Relaxed surfaces of AuPt3S4 (Cmmm)

Miller indices refer to the conventional cell with roughly a = 7.0 Å, b = 7.2 Å, c = 6.2 Å. A slab's termination, or an adsorbate's site, needn't be the most stable one. Unless it was free, the lattice is the bulk crystal's, which may come from another functional.

A (021) slab (3 Au, 9 Pt and 12 S atoms), relaxed in r2SCAN:
24
Lattice="6.9925 0 0 -3.4962 7.1605 0 0 0 22.1326" pbc="T T F"
S 3.496 4.042 7.163
S 0 3.976 7.349
Au 3.496 1.836 7.917
Pt 0 1.874 8.138
Pt -1.746 5.317 8.057
Pt 1.746 5.317 8.057
S 0 6.718 8.733
S 3.496 6.714 8.66
S 0 2.266 10.327
S 3.496 2.207 10.481
Au 0 0 11.066
Pt 3.496 0 11.066
Pt -1.748 3.58 11.066
Pt 1.748 3.58 11.066
S 0 4.953 11.652
S 3.496 4.895 11.805
S 3.496 0.443 13.4
S 0 0.447 13.473
Pt 3.496 5.287 13.995
Pt 1.751 1.843 14.076
Pt 5.242 1.843 14.076
Au 0 5.325 14.215
S 3.496 3.185 14.783
S 0 3.118 14.97

A (021) slab with OH added as an adsorbate (3 Au, 1 H, 1 O, 9 Pt and 12 S atoms), relaxed in r2SCAN with the first 14 atoms held:
26
Lattice="6.9925 0 0 -3.4962 7.1605 0 0 0 22.1326" pbc="T T F"
S 3.496 4.042 5.913
S 0 3.976 6.099
Au 3.496 1.836 6.667
Pt -1.746 5.317 6.807
Pt 1.746 5.317 6.807
Pt 0 1.874 6.888
S 3.496 6.714 7.41
S 0 6.718 7.483
S 0 2.266 9.077
S 3.496 2.207 9.231
Au 0 0 9.816
Pt 3.496 0 9.816
Pt -1.748 3.58 9.816
Pt 1.748 3.58 9.816
S -0.001 4.952 10.391
S 3.497 4.902 10.632
S 3.495 0.496 12.127
S -0.019 0.486 12.17
Pt 1.736 1.883 12.766
Pt 5.238 1.905 12.752
Pt 3.439 5.364 12.849
Au 0.045 5.357 12.853
S -0.002 3.167 13.594
S 3.479 3.182 13.604
O 3.328 5.991 14.704
H 3.337 5.234 15.302

A (021) slab with O2H added as an adsorbate (3 Au, 1 H, 2 O, 9 Pt and 12 S atoms), relaxed in r2SCAN with the first 14 atoms held:
27
Lattice="6.9925 0 0 -3.4962 7.1605 0 0 0 22.1326" pbc="T T F"
S 3.496 4.042 5.913
S 0 3.976 6.099
Au 3.496 1.836 6.667
Pt -1.746 5.317 6.807
Pt 1.746 5.317 6.807
Pt 0 1.874 6.888
S 3.496 6.714 7.41
S 0 6.718 7.483
S 0 2.266 9.077
S 3.496 2.207 9.231
Au 0 0 9.816
Pt 3.496 0 9.816
Pt -1.748 3.58 9.816
Pt 1.748 3.58 9.816
S -0.009 4.956 10.441
S 3.507 4.894 10.615
S 3.489 0.499 12.112
S -0.083 0.47 12.167
Pt 5.196 1.922 12.728
Pt 1.697 1.819 12.796
Au 0.22 5.334 12.812
Pt 3.255 5.349 12.824
S -0.026 3.127 13.611
S 3.412 3.173 13.61
O 2.742 5.993 14.666
O 1.34 5.698 14.887
H 1.371 4.802 15.269

A (021) slab with O2H added as an adsorbate (3 Au, 1 H, 2 O, 9 Pt and 12 S atoms), relaxed in r2SCAN with the first 14 atoms held:
27
Lattice="6.9925 0 0 -3.4962 7.1605 0 0 0 22.1326" pbc="T T F"
S 3.496 4.042 5.913
S 0 3.976 6.099
Au 3.496 1.836 6.667
Pt -1.746 5.317 6.807
Pt 1.746 5.317 6.807
Pt 0 1.874 6.888
S 3.496 6.714 7.41
S 0 6.718 7.483
S 0 2.266 9.077
S 3.496 2.207 9.231
Au 0 0 9.816
Pt 3.496 0 9.816
Pt -1.748 3.58 9.816
Pt 1.748 3.58 9.816
S 0.015 4.955 10.484
S 3.48 4.893 10.602
S 3.474 0.493 12.092
S 0.069 0.447 12.185
Pt 1.761 1.91 12.722
Pt 5.268 1.783 12.812
Au -0.272 5.329 12.802
Pt 3.759 5.317 12.79
S -0.013 3.107 13.642
S 3.552 3.155 13.563
O -0.961 5.941 14.681
O -2.399 5.721 14.755
H 4.539 4.869 15.229
